Relaxed structures: P42/mnm IrO2(100) on P-421m BaS3(100)

8 cells of IrO2(100) on 4 of BaS3(100), with [013] along [01-2]; the film is strained by +3.1% and −1.7% in the plane and −0.2% along its normal. The learned potential PET-MAD placed the film on the substrate, for up to three pairs of terminations. DFT then relaxed up to 6 Å on each side of the interface, with the rest of the substrate held and the rest of the film rigid, and the same atoms of each slab alone.

The interface (24 Ba, 48 Ir, 96 O and 72 S atoms), relaxed in r2SCAN+rVV10:
240
Lattice="8.3276 6.8689 0 -8.3276 6.8689 0 0 0 48" pbc="T T F"
S -6.192 8.303 7.099
S -2.028 8.303 7.099
S 2.136 8.303 7.099
S 6.299 8.303 7.099
S -5.072 7.006 8.235
S -0.909 7.006 8.235
S 3.255 7.006 8.235
S 7.419 7.006 8.235
Ba -0.02 3.363 8.569
Ba -4.183 10.231 8.569
Ba -0.02 10.231 8.569
Ba 4.144 10.231 8.569
S -6.19 5.71 9.485
S -2.027 5.71 9.485
S 2.137 5.71 9.485
S 6.301 5.71 9.485
S -2.176 2.168 10.641
S 1.988 2.168 10.641
S -2.176 9.036 10.641
S 1.987 9.037 10.641
Ba -4.191 6.821 11.8
Ba -0.027 6.821 11.8
Ba 4.136 6.821 11.8
Ba -0.027 13.69 11.8
S -3.308 3.409 11.868
S 0.856 3.409 11.868
S -3.308 10.277 11.868
S 0.856 10.277 11.868
S -2.177 4.665 13.06
S 1.986 4.665 13.06
S -2.177 11.534 13.06
S 1.987 11.534 13.06
S -6.15 8.1 14.033
S -1.987 8.1 14.033
S 2.177 8.1 14.033
S 6.341 8.1 14.033
Ba -4.164 3.434 15.264
Ba 0 3.434 15.264
Ba 4.164 3.434 15.264
S -5.028 6.869 15.264
S -0.864 6.869 15.264
S 3.3 6.869 15.264
S 7.464 6.869 15.264
Ba 0 10.303 15.264
S -6.15 5.638 16.495
S -1.986 5.638 16.495
S 2.177 5.638 16.495
S 6.341 5.638 16.495
S -2.177 2.204 17.468
S 1.986 2.204 17.468
S -2.177 9.072 17.468
S 1.987 9.072 17.468
Ba 0 0 18.698
S -3.3 3.434 18.698
S 0.864 3.434 18.698
Ba -4.164 6.869 18.698
Ba 0 6.869 18.698
Ba 4.164 6.869 18.698
S -3.3 10.303 18.698
S 0.864 10.303 18.698
S -2.177 4.665 19.929
S 1.986 4.665 19.929
S -2.177 11.534 19.929
S 1.987 11.534 19.929
S -6.15 8.1 20.902
S -1.987 8.1 20.902
S 2.177 8.1 20.902
S 6.341 8.1 20.902
Ba -0.054 3.412 22.101
S -0.93 6.787 22.127
S 3.248 6.781 22.111
S 7.562 6.915 22.093
Ba -4.116 10.295 22.077
Ba -0.008 10.352 22.072
S -4.989 6.962 22.226
Ba 4.107 10.341 22.157
S 2.15 5.486 23.338
S -2.127 5.615 23.359
S 6.465 5.698 23.365
S -6.055 5.782 23.569
S -2.068 2.1 24.243
S 1.751 8.909 24.188
S -1.986 9.244 24.365
S 1.448 2.64 25.067
Ba 4.067 7.135 25.341
S -3.293 3.301 25.398
S -3.093 10.667 25.381
Ba -0.163 6.741 25.459
Ba -8.184 6.769 25.838
S 0.946 9.77 25.95
Ba -4.229 7.875 26.186
S 0.964 3.833 26.744
S 6.088 5.179 26.716
S 2.908 4.665 27.112
S -2.51 3.565 27.248
S 2.577 9.607 27.239
O -5.196 5.564 27.541
O -2.004 6.441 27.548
O 1.155 6.877 27.673
O -0.735 1.24 27.843
O 4.425 7.423 27.835
O 0.261 10.939 27.823
O -5.861 8.756 28.024
O -2.865 9.673 28.02
Ir 0.649 2.496 28.638
Ir 2.631 7.877 28.643
Ir 5.817 8.632 28.643
Ir 3.683 3.324 28.74
Ir -1.548 11.085 28.655
Ir -3.605 6.187 28.761
Ir -0.49 6.994 28.774
Ir 1.671 12.031 28.768
O -1.128 2.972 29.492
O 5.021 4.631 29.528
O 1.934 3.719 29.597
O 0.886 8.157 29.617
O 4.062 9.002 29.559
O -0.154 12.384 29.578
O -5.333 6.33 29.74
O -2.219 7.213 29.735
O -3.297 4.603 29.982
O -0.154 5.483 29.965
O 2.947 6.389 30.039
O 6.079 7.196 30.067
O 0.856 1.217 30.162
O -4.307 8.944 30.226
O -1.199 9.848 30.22
O 1.877 10.696 30.176
Ir -1.509 4.286 30.888
Ir 1.615 5.139 30.9
Ir 4.723 5.984 30.9
Ir 7.835 6.838 30.949
Ir 3.705 10.306 30.948
Ir -5.687 7.712 31.022
Ir -2.549 8.577 31.044
Ir 0.56 9.446 31.008
O -2.847 3.045 31.76
O 0.252 3.915 31.767
O 3.368 4.761 31.771
O 6.483 5.606 31.782
O -7.053 6.479 31.823
O -0.771 8.197 31.842
O 2.352 9.057 31.804
O -3.918 7.345 31.859
O -0.798 1.318 32.346
O -1.83 5.599 32.327
O 1.301 6.473 32.316
O 4.42 7.316 32.326
O 2.322 2.197 32.376
O -4.947 4.747 32.367
O -2.874 9.925 32.391
O 0.254 10.766 32.396
Ir 0.549 2.579 33.183
Ir 3.672 3.441 33.195
Ir -3.6 5.992 33.197
Ir -0.473 6.847 33.187
Ir 2.649 7.715 33.177
Ir 5.762 8.58 33.176
Ir -1.529 11.166 33.2
Ir 1.6 12.015 33.199
O -1.224 2.98 33.993
O 1.899 3.838 33.993
O 5.022 4.697 33.993
O -5.388 6.414 33.993
O -2.265 7.273 33.993
O 0.858 8.131 33.993
O 3.981 8.99 33.993
O -0.183 12.424 33.993
O 0.859 1.259 34.618
O -3.305 4.694 34.618
O -0.182 5.552 34.618
O 2.941 6.411 34.618
O 6.064 7.269 34.618
O -4.346 8.987 34.618
O -1.223 9.845 34.618
O 1.9 10.704 34.618
Ir -1.524 4.273 35.422
Ir 1.599 5.131 35.422
Ir 4.721 5.99 35.422
Ir 7.844 6.848 35.422
Ir -5.688 7.707 35.422
Ir -2.565 8.566 35.422
Ir 0.558 9.424 35.422
Ir 3.681 10.283 35.422
O -2.869 3.005 36.25
O 0.254 3.864 36.25
O 3.377 4.722 36.25
O 6.5 5.581 36.25
O -7.032 6.44 36.25
O -3.91 7.298 36.25
O -0.787 8.157 36.25
O 2.336 9.015 36.25
O -0.787 1.289 36.837
O 2.336 2.148 36.837
O -4.951 4.724 36.837
O -1.828 5.583 36.837
O 1.295 6.441 36.837
O 4.418 7.3 36.837
O -2.869 9.876 36.837
O 0.254 10.734 36.837
Ir 0.557 2.556 37.672
Ir 3.68 3.414 37.672
Ir -3.607 5.99 37.672
Ir -0.484 6.849 37.672
Ir 2.639 7.707 37.672
Ir 5.762 8.566 37.672
Ir -1.525 11.142 37.672
Ir 1.598 12 37.672
O -1.224 2.97 38.493
O 1.899 3.828 38.493
O 5.022 4.687 38.493
O -5.387 6.404 38.493
O -2.265 7.263 38.493
O 0.858 8.121 38.493
O 3.981 8.98 38.493
O -0.183 12.414 38.493
O 0.858 1.261 39.085
O -3.305 4.696 39.085
O -0.183 5.554 39.085
O 2.94 6.413 39.085
O 6.063 7.271 39.085
O -4.346 8.989 39.085
O -1.224 9.847 39.085
O 1.899 10.706 39.085
Ir -1.508 4.233 39.899
Ir 1.614 5.091 39.899
Ir 4.737 5.95 39.899
Ir 7.86 6.809 39.899
Ir -5.672 7.667 39.899
Ir -2.549 8.526 39.899
Ir 0.573 9.384 39.899
Ir 3.696 10.243 39.899
O -2.921 3.243 40.852
O 0.202 4.102 40.852
O 3.325 4.96 40.852
O 6.448 5.819 40.852
O -7.085 6.677 40.852
O -3.962 7.536 40.852
O -0.839 8.395 40.852
O 2.284 9.253 40.852

The strained slab of P42/mnm IrO2(100) alone (48 Ir and 96 O atoms), relaxed in r2SCAN+rVV10:
144
Lattice="8.3276 6.8689 0 -8.3276 6.8689 0 0 0 26.88" pbc="T T F"
O -0.768 1.498 6.974
O 2.355 2.357 6.974
O -4.932 4.932 6.974
O -1.809 5.791 6.974
O 1.314 6.649 6.974
O 4.436 7.509 6.974
O -2.85 10.084 6.974
O 0.273 10.943 6.974
Ir 0.62 2.592 7.87
Ir 3.743 3.451 7.87
Ir -3.544 6.027 7.87
Ir -0.421 6.885 7.87
Ir 2.702 7.744 7.87
Ir 5.825 8.603 7.87
Ir -1.461 11.179 7.87
Ir 1.661 12.037 7.871
O -1.18 3.048 8.67
O 1.943 3.906 8.67
O 5.066 4.765 8.67
O -5.343 6.482 8.67
O -2.221 7.341 8.67
O 0.902 8.2 8.67
O 4.025 9.058 8.67
O -0.139 12.493 8.67
O 0.887 1.338 9.297
O -3.277 4.772 9.296
O -0.154 5.63 9.296
O 2.969 6.489 9.297
O 6.091 7.348 9.296
O -4.318 9.065 9.297
O -1.196 9.924 9.296
O 1.928 10.782 9.297
Ir -1.488 4.338 10.088
Ir 1.635 5.197 10.087
Ir 4.759 6.055 10.088
Ir 7.881 6.914 10.088
Ir -5.652 7.773 10.088
Ir -2.529 8.631 10.087
Ir 0.594 9.49 10.088
Ir 3.717 10.348 10.088
O -2.833 3.082 10.914
O 0.29 3.94 10.914
O 3.413 4.799 10.914
O 6.536 5.658 10.914
O -6.997 6.516 10.914
O -3.874 7.375 10.914
O -0.751 8.233 10.914
O 2.372 9.092 10.914
O -0.754 1.367 11.508
O 2.369 2.226 11.508
O -4.917 4.801 11.508
O -1.795 5.66 11.508
O 1.328 6.519 11.508
O 4.451 7.377 11.508
O -2.835 9.953 11.508
O 0.287 10.812 11.508
Ir 0.591 2.626 12.33
Ir 3.714 3.484 12.33
Ir -3.573 6.06 12.33
Ir -0.45 6.919 12.331
Ir 2.673 7.777 12.33
Ir 5.796 8.636 12.33
Ir -1.491 11.212 12.331
Ir 1.632 12.07 12.33
O -1.192 3.04 13.132
O 1.931 3.899 13.132
O 5.054 4.758 13.132
O -5.356 6.475 13.132
O -2.233 7.333 13.132
O 0.89 8.192 13.132
O 4.013 9.05 13.132
O -0.151 12.485 13.132
O 0.891 1.32 13.756
O -3.273 4.754 13.756
O -0.15 5.613 13.756
O 2.973 6.471 13.756
O 6.096 7.33 13.756
O -4.314 9.047 13.756
O -1.191 9.906 13.756
O 1.932 10.764 13.756
Ir -1.492 4.333 14.56
Ir 1.631 5.192 14.56
Ir 4.753 6.05 14.56
Ir 7.876 6.909 14.56
Ir -5.656 7.767 14.56
Ir -2.533 8.626 14.56
Ir 0.59 9.485 14.56
Ir 3.713 10.343 14.56
O -2.837 3.066 15.388
O 0.286 3.924 15.388
O 3.409 4.783 15.388
O 6.532 5.641 15.388
O -7 6.5 15.388
O -3.878 7.359 15.388
O -0.755 8.217 15.388
O 2.368 9.076 15.388
O -0.755 1.35 15.976
O 2.368 2.209 15.976
O -4.919 4.784 15.976
O -1.796 5.643 15.976
O 1.327 6.502 15.976
O 4.45 7.36 15.976
O -2.837 9.936 15.976
O 0.286 10.795 15.976
Ir 0.589 2.616 16.81
Ir 3.712 3.475 16.81
Ir -3.575 6.051 16.81
Ir -0.452 6.909 16.81
Ir 2.671 7.768 16.81
Ir 5.794 8.626 16.81
Ir -1.493 11.202 16.81
Ir 1.63 12.061 16.81
O -1.192 3.03 17.631
O 1.931 3.889 17.631
O 5.054 4.747 17.631
O -5.355 6.464 17.631
O -2.233 7.323 17.631
O 0.89 8.182 17.631
O 4.013 9.04 17.631
O -0.151 12.475 17.631
O 0.89 1.322 18.223
O -3.273 4.756 18.223
O -0.151 5.615 18.223
O 2.972 6.473 18.223
O 6.095 7.332 18.223
O -4.314 9.049 18.223
O -1.192 9.908 18.223
O 1.931 10.766 18.223
Ir -1.476 4.293 19.037
Ir 1.646 5.152 19.037
Ir 4.769 6.011 19.037
Ir 7.892 6.869 19.037
Ir -5.64 7.728 19.037
Ir -2.517 8.586 19.037
Ir 0.605 9.445 19.037
Ir 3.728 10.304 19.037
O -2.889 3.303 19.99
O 0.234 4.162 19.99
O 3.357 5.021 19.99
O 6.48 5.879 19.99
O -7.053 6.738 19.99
O -3.93 7.596 19.99
O -0.807 8.455 19.99
O 2.316 9.314 19.99
